Relaxed crystal structures

ErAs (P63/mmc), relaxed in r2SCAN:
{"group": "P6_3/mmc", "cell": {"a": 4.048, "c": 13.608}, "sites": [["Er", "4f", "1/3", "2/3", 0.1216], ["As", "2a", 0, 0, 0], ["As", "2d", "1/3", "2/3", 0.75]]}

ErS (Fm-3m), relaxed in PBEsol:
{"group": "Fm-3m", "cell": {"a": 5.385}, "sites": [["Er", "4a", 0, 0, 0], ["S", "4b", 0.5, 0.5, 0.5]]}

Er7P2Se6 (Fm-3m), relaxed in r2SCAN:
{"group": "Fm-3m", "cell": {"a": 11.279}, "sites": [["Er", "4b", 0.5, 0.5, 0.5], ["Er", "24d", 0, 0.25, 0.25], ["P", "8c", 0.25, 0.25, 0.25], ["Se", "24e", 0.248, 0, 0]]}

Er6Y2Se7 (Fm-3m), relaxed in r2SCAN:
{"group": "Fm-3m", "cell": {"a": 11.317}, "sites": [["Se", "4b", 0.5, 0.5, 0.5], ["Se", "24d", 0, 0.25, 0.25], ["Y", "8c", 0.25, 0.25, 0.25], ["Er", "24e", 0.2395, 0, 0]]}

Er6Sc2As7 (Fm-3m), relaxed in r2SCAN:
{"group": "Fm-3m", "cell": {"a": 11.28}, "sites": [["As", "4b", 0.5, 0.5, 0.5], ["As", "24d", 0, 0.25, 0.25], ["Sc", "8c", 0.25, 0.25, 0.25], ["Er", "24e", 0.251, 0, 0]]}

Ca2Er6P7 (Fm-3m), relaxed in r2SCAN:
{"group": "Fm-3m", "cell": {"a": 11.275}, "sites": [["P", "4b", 0.5, 0.5, 0.5], ["P", "24d", 0, 0.25, 0.25], ["Ca", "8c", 0.25, 0.25, 0.25], ["Er", "24e", 0.257, 0, 0]]}
